Relaxed structures: Y3GeTe2

Films of Y3GeTe2 with (010) faces were cut to different thicknesses. Each has the bulk's composition, and bare surfaces. Indices refer to the conventional cell of the ordered crystal (C2/m). On the cubic axes of the simpler crystal in which Ge and Te aren't told apart, (010) is of the type {110}. The in-plane lattice was held at the bulk's, and all atoms relaxed.

The (010) surface of Y3GeTe2 (C2/m), 6.3 Å film, relaxed in r2SCAN:
12
Lattice="7.5104 0.0025 0 -2.4568 7.0217 0 0 0 17.4634" pbc="T T F"
Te 2.527 3.512 6.548
Ge 0 0 6.551
Y 5.187 1.641 6.683
Y -0.133 5.383 6.683
Te 3.755 0.001 8.732
Y 1.157 1.609 8.732
Te -1.228 3.511 8.732
Y 3.897 5.415 8.732
Y 5.187 1.641 10.781
Y -0.133 5.383 10.781
Ge 0 0 10.912
Te 2.527 3.512 10.916

The (010) surface of Y3GeTe2 (C2/m), 6.3 Å film, relaxed in PBEsol:
12
Lattice="7.3949 -0.0001 0 -2.4214 6.9264 0 0 0 17.4634" pbc="T T F"
Ge 0 0 6.544
Te 2.487 3.463 6.565
Y 5.077 1.637 6.709
Y -0.104 5.29 6.709
Te 3.697 0 8.732
Y 1.142 1.592 8.732
Te -1.211 3.463 8.732
Y 3.831 5.335 8.732
Y 5.077 1.637 10.754
Y -0.104 5.29 10.754
Ge 0 0 10.919
Te 2.487 3.463 10.898

The (010) surface of Y3GeTe2 (C2/m), 12.7 Å film, relaxed in r2SCAN:
24
Lattice="7.5104 0.0025 0 -2.4568 7.0217 0 0 0 23.8069" pbc="T T F"
Ge 0 0 6.459
Te 2.527 3.512 6.455
Y 5.152 1.595 6.731
Y -0.098 5.429 6.731
Y 1.139 1.579 8.574
Y 3.915 5.445 8.574
Te -1.228 3.511 8.707
Te 3.755 0.001 8.842
Te 2.527 3.512 10.698
Ge 0 0 10.793
Y 5.208 1.744 11.021
Y -0.155 5.281 11.021
Y 1.074 1.77 12.785
Y 3.98 5.254 12.785
Ge -1.228 3.511 13.014
Te 3.755 0.001 13.109
Te 2.527 3.512 14.965
Te 0 0 15.1
Y 5.143 1.934 15.233
Y -0.09 5.09 15.233
Y 1.13 1.918 17.076
Y 3.923 5.106 17.076
Ge -1.228 3.511 17.348
Te 3.755 0.001 17.352

The (010) surface of Y3GeTe2 (C2/m), 12.7 Å film, relaxed in PBEsol:
24
Lattice="7.3949 -0.0001 0 -2.4214 6.9264 0 0 0 23.8069" pbc="T T F"
Ge 0 0 6.509
Te 2.487 3.463 6.512
Y 5.048 1.595 6.815
Y -0.074 5.331 6.815
Y 1.126 1.565 8.62
Y 3.848 5.361 8.62
Te -1.211 3.463 8.778
Te 3.697 0 8.904
Te 2.487 3.463 10.692
Ge 0 0 10.798
Y 5.108 1.719 11.035
Y -0.134 5.207 11.035
Y 1.077 1.744 12.772
Y 3.897 5.182 12.772
Ge -1.211 3.463 13.009
Te 3.697 0 13.115
Te 2.487 3.463 14.903
Te 0 0 15.029
Y 5.058 1.898 15.187
Y -0.085 5.028 15.187
Y 1.137 1.868 16.992
Y 3.837 5.058 16.992
Te 3.697 0 17.295
Ge -1.211 3.463 17.298

The (010) surface of Y3GeTe2 (C2/m), 19.0 Å film, relaxed in r2SCAN:
36
Lattice="7.5104 0.0025 0 -2.4568 7.0217 0 0 0 30.1505" pbc="T T F"
Ge 0 0 6.403
Te 2.527 3.512 6.405
Y 5.155 1.607 6.681
Y -0.102 5.417 6.681
Y 1.138 1.578 8.508
Y 3.915 5.446 8.508
Te -1.228 3.511 8.659
Te 3.755 0.001 8.774
Te 2.527 3.512 10.668
Ge 0 0 10.764
Y 5.204 1.735 10.928
Y -0.151 5.289 10.928
Y 1.08 1.766 12.752
Y 3.974 5.258 12.752
Ge -1.228 3.511 12.933
Te 3.755 0.001 13.029
Te 0 0 15.075
Y 5.149 1.969 15.075
Te 2.527 3.512 15.075
Y -0.096 5.055 15.075
Te 3.755 0.001 17.122
Ge -1.228 3.511 17.218
Y 1.08 1.766 17.399
Y 3.974 5.258 17.399
Y 5.204 1.735 19.222
Y -0.151 5.289 19.222
Ge 0 0 19.386
Te 2.527 3.512 19.483
Te 3.755 0.001 21.376
Te -1.228 3.511 21.491
Y 1.138 1.578 21.642
Y 3.915 5.446 21.642
Y 5.155 1.607 23.469
Y -0.102 5.417 23.469
Ge 0 0 23.748
Te 2.527 3.512 23.745

The (010) surface of Y3GeTe2 (C2/m), 19.0 Å film, relaxed in PBEsol:
36
Lattice="7.3949 -0.0001 0 -2.4214 6.9264 0 0 0 30.1505" pbc="T T F"
Ge 0 0 6.501
Te 2.487 3.463 6.509
Y 5.048 1.602 6.806
Y -0.075 5.325 6.806
Y 1.125 1.564 8.605
Y 3.848 5.362 8.605
Te -1.211 3.463 8.766
Te 3.697 0 8.88
Te 2.487 3.463 10.712
Ge 0 0 10.824
Y 5.106 1.712 10.988
Y -0.132 5.214 10.988
Y 1.081 1.742 12.797
Y 3.892 5.184 12.797
Ge -1.211 3.463 12.966
Te 3.697 0 13.067
Te 0 0 15.075
Y 5.065 1.924 15.075
Te 2.487 3.463 15.075
Y -0.091 5.002 15.075
Te 3.697 0 17.083
Ge -1.211 3.463 17.185
Y 1.081 1.742 17.354
Y 3.892 5.184 17.354
Y 5.106 1.712 19.162
Y -0.132 5.214 19.162
Ge 0 0 19.327
Te 2.487 3.463 19.439
Te 3.697 0 21.27
Te -1.211 3.463 21.384
Y 1.125 1.564 21.545
Y 3.848 5.362 21.545
Y 5.048 1.602 23.344
Y -0.075 5.325 23.344
Ge 0 0 23.65
Te 2.487 3.463 23.642
